Relaxed point defects in SrLa3Al8 (R3m)

Each is one defect in a periodic cell, named by the atoms that it adds and removes. Nearby atoms may have rearranged, and its site needn't be the most stable one. Unless it was free, the lattice is the bulk crystal's, which may come from another functional.

One interstitial N atom (Al32La12NSr4), relaxed in r2SCAN with the lattice free:
49
Lattice="5.7857 3.3103 -9.4611 5.7596 9.976 0 23.1266 13.2506 -9.4678" pbc="T T T"
N 33.193 24.073 -18.89
Al 24.529 14.105 -17.098
Al 25.975 16.609 -17.098
Al 27.459 19.087 -17.117
Al 28.885 21.556 -17.117
Al 23.125 13.262 -14.793
Al 26.002 18.246 -14.793
La 26.017 14.915 -14.215
Al 18.809 12.426 -12.46
Al 21.66 12.447 -12.521
Al 25.976 19.922 -12.521
Al 23.128 14.924 -12.428
Al 21.687 17.415 -12.446
Al 24.564 17.413 -12.428
La 11.663 9.901 -10.677
La 8.666 4.981 -10.619
La 17.322 9.927 -10.623
La 20.23 14.963 -10.623
Al 14.463 11.643 -10.068
Al 20.148 11.653 -10.071
Al 17.314 16.581 -10.068
Al 23.138 16.577 -10.053
Sr 17.34 13.274 -9.46
Sr 20.225 18.259 -9.471
Sr 26.061 18.384 -9.452
Sr 28.795 23.118 -9.452
Al 7.221 5.815 -7.683
Al 10.114 5.813 -7.674
Al 15.892 10.785 -7.656
Al 14.429 13.286 -7.674
Al 18.771 15.772 -7.656
Al 11.617 8.253 -7.612
Al 10.102 10.802 -7.572
Al 13.067 10.764 -7.612
La 5.792 3.344 -5.924
La 8.646 8.288 -5.924
La 17.314 13.289 -5.923
La 20.225 18.259 -5.939
Al 11.576 9.951 -5.33
Al 14.443 14.946 -5.345
La 5.778 6.648 -4.719
La 11.568 6.646 -4.73
La 14.434 11.611 -4.73
Al 4.339 4.129 -2.97
Al 8.73 6.649 -3.017
Al 10.114 9.13 -2.983
Al 7.24 9.154 -2.97
Al 11.556 11.628 -2.983
Al 13.013 14.067 -3.017
